Relaxed structures: Im-3m Li(100) on Pm-3m TiIr3(100)

5 cells of Li(100) on 4 of TiIr3(100), with [012] along [010]; the film is strained by −1.1% and −1.1% in the plane and +2.1% along its normal. The learned potential PET-MAD placed the film on the substrate, for up to three pairs of terminations. DFT then relaxed up to 6 Å on each side of the interface, with the rest of the substrate held and the rest of the film rigid, and the same atoms of each slab alone.

The interface (Ir36Li35Ti12), relaxed in r2SCAN+rVV10:
83
Lattice="7.6816 0 0 0 7.6816 0 0 0 34.56" pbc="T T F"
Ir 1.925 1.917 6.655
Ir 5.765 1.917 6.655
Ir 1.925 5.758 6.655
Ir 5.765 5.758 6.655
Ti 0.004 -0.001 6.76
Ti 3.844 -0.001 6.76
Ti 0.004 3.84 6.76
Ti 3.844 3.84 6.76
Ir 1.922 -0.001 8.552
Ir 5.763 -0.001 8.552
Ir 0.003 1.917 8.551
Ir 3.844 1.917 8.551
Ir 1.922 3.84 8.552
Ir 5.763 3.84 8.552
Ir 0.003 5.758 8.551
Ir 3.844 5.758 8.551
Ti 3.838 0 10.535
Ti 7.679 0 10.535
Ir 1.919 1.919 10.474
Ir 5.76 1.919 10.474
Ti 3.838 3.841 10.535
Ti 7.679 3.841 10.535
Ir 1.919 5.76 10.474
Ir 5.76 5.76 10.474
Ir 0 1.919 12.4
Ir 3.839 1.919 12.406
Ir 1.92 3.842 12.412
Ir 5.76 3.84 12.398
Ir 0.001 5.762 12.408
Ir 3.838 5.762 12.407
Ir 1.918 7.68 12.407
Ir 5.757 7.679 12.404
Ir 5.763 1.924 14.341
Ti 0.003 3.839 14.272
Ti 3.847 3.847 14.303
Ir 5.753 5.757 14.345
Ti 0.005 7.679 14.284
Ti 3.831 7.673 14.316
Ir 1.912 1.913 14.355
Ir 1.924 5.777 14.372
Ir 1.887 0.023 16.233
Ir 5.784 0.007 16.197
Ir 3.856 1.923 16.182
Ir 7.653 1.921 16.222
Ir 1.909 3.827 16.184
Ir 5.807 3.823 16.215
Ir 3.865 5.744 16.216
Ir 7.647 5.743 16.21
Li 3.876 0.004 17.882
Li 3.868 3.791 17.921
Li 1.881 5.728 17.935
Li 1.909 2.023 18.036
Li 0.017 3.821 18.048
Li 7.644 7.673 18.018
Li 5.799 5.769 18.139
Li 5.726 1.934 18.188
Li 2.147 0.172 19.95
Li 3.553 5.476 20.042
Li 5.042 0.06 20.746
Li 0.664 5.566 20.677
Li 5.873 4.056 20.832
Li 7.587 1.58 20.863
Li 2.932 2.805 20.936
Li 2.164 0.523 22.805
Li 5.237 2.059 22.805
Li 0.628 3.595 22.805
Li 3.701 5.132 22.805
Li 6.773 6.668 22.805
Li 7.539 1.294 24.524
Li 2.93 2.831 24.524
Li 6.003 4.367 24.524
Li 1.394 5.903 24.524
Li 4.467 7.44 24.524
Li 2.162 0.532 26.247
Li 5.234 2.068 26.247
Li 0.625 3.605 26.247
Li 3.698 5.141 26.247
Li 6.77 6.677 26.247
Li 7.535 1.302 28.13
Li 2.926 2.838 28.13
Li 5.999 4.375 28.13
Li 1.39 5.911 28.13
Li 4.462 7.447 28.13

The strained slab of Im-3m Li(100) alone (Li35), relaxed in r2SCAN+rVV10:
35
Lattice="7.6816 0 0 0 7.6816 0 0 0 24" pbc="T T F"
Li 7.529 1.298 6.437
Li 2.919 2.834 6.434
Li 5.993 4.37 6.434
Li 1.384 5.907 6.436
Li 4.456 7.443 6.436
Li 2.153 0.528 8.448
Li 5.224 2.064 8.448
Li 0.616 3.6 8.448
Li 3.689 5.135 8.447
Li 6.761 6.672 8.448
Li 7.53 1.293 10.31
Li 2.921 2.83 10.312
Li 5.994 4.366 10.312
Li 1.386 5.902 10.31
Li 4.458 7.438 10.31
Li 2.154 0.523 11.998
Li 5.227 2.059 11.998
Li 0.618 3.596 11.998
Li 3.69 5.132 11.998
Li 6.763 6.668 11.998
Li 7.529 1.295 13.717
Li 2.92 2.831 13.717
Li 5.993 4.367 13.717
Li 1.384 5.904 13.717
Li 4.456 7.44 13.717
Li 2.151 0.532 15.439
Li 5.224 2.069 15.439
Li 0.615 3.605 15.439
Li 3.687 5.141 15.439
Li 6.76 6.678 15.439
Li 7.525 1.302 17.323
Li 2.916 2.839 17.323
Li 5.988 4.375 17.323
Li 1.379 5.911 17.323
Li 4.452 7.448 17.323

The interface (Ir36Li35Ti12), relaxed in r2SCAN+rVV10:
83
Lattice="7.6816 0 0 0 7.6816 0 0 0 34.56" pbc="T T F"
Ir 0.002 1.923 6.539
Ir 3.843 1.923 6.539
Ir 1.926 3.839 6.539
Ir 5.767 3.839 6.539
Ir 0.002 5.763 6.539
Ir 3.843 5.763 6.539
Ir 1.926 7.68 6.539
Ir 5.767 7.68 6.539
Ir 1.921 1.919 8.344
Ir 5.762 1.919 8.344
Ir 1.921 5.76 8.344
Ir 5.762 5.76 8.344
Ti 0.002 0.002 8.366
Ti 3.843 0.002 8.366
Ti 0.002 3.843 8.366
Ti 3.843 3.843 8.366
Ir 1.921 0 10.29
Ir 5.762 0 10.29
Ir 0.002 1.92 10.289
Ir 3.842 1.92 10.289
Ir 1.921 3.841 10.29
Ir 5.762 3.841 10.29
Ir 0.002 5.761 10.289
Ir 3.842 5.761 10.289
Ti 3.842 0.001 12.176
Ti 7.68 0.002 12.178
Ir 1.918 1.925 12.195
Ir 5.765 1.926 12.195
Ti 3.844 3.841 12.179
Ti 7.679 3.839 12.181
Ir 1.918 5.758 12.188
Ir 5.763 5.756 12.194
Ir 1.919 -0.001 14.123
Ir 5.76 0.004 14.124
Ir 3.844 1.919 14.132
Ir 0.001 5.763 14.143
Ir 3.838 5.763 14.129
Ir 7.674 1.92 14.158
Ir 1.918 3.846 14.152
Ir 5.761 3.837 14.164
Ti 3.836 3.849 15.867
Ti 0.007 3.858 15.886
Ti 0.001 7.665 15.872
Ti 3.841 7.667 15.868
Ir 1.932 1.907 16.069
Ir 5.741 1.894 16.138
Ir 1.929 5.781 16.108
Ir 5.753 5.786 16.09
Li 0.049 1.906 17.964
Li 3.723 1.904 18.029
Li 1.951 3.861 18.036
Li 5.756 3.907 17.954
Li 0.004 5.773 18.138
Li 5.772 7.594 18.125
Li 1.933 0.038 18.169
Li 3.801 5.741 18.169
Li 5.613 2.115 19.891
Li 0.269 3.519 20.226
Li 5.696 5.123 20.628
Li 1.799 5.847 20.734
Li 0.218 0.665 20.771
Li 2.998 2.876 20.91
Li 4.234 7.593 20.934
Li 2.235 0.578 22.849
Li 5.307 2.115 22.849
Li 0.698 3.651 22.849
Li 3.771 5.187 22.849
Li 6.844 6.723 22.849
Li 7.61 1.35 24.567
Li 3.001 2.886 24.567
Li 6.073 4.422 24.567
Li 1.464 5.959 24.567
Li 4.537 7.495 24.567
Li 2.232 0.588 26.29
Li 5.304 2.124 26.29
Li 0.695 3.66 26.29
Li 3.768 5.197 26.29
Li 6.841 6.733 26.29
Li 7.605 1.358 28.174
Li 2.996 2.894 28.174
Li 6.069 4.43 28.174
Li 1.46 5.967 28.174
Li 4.533 7.503 28.174
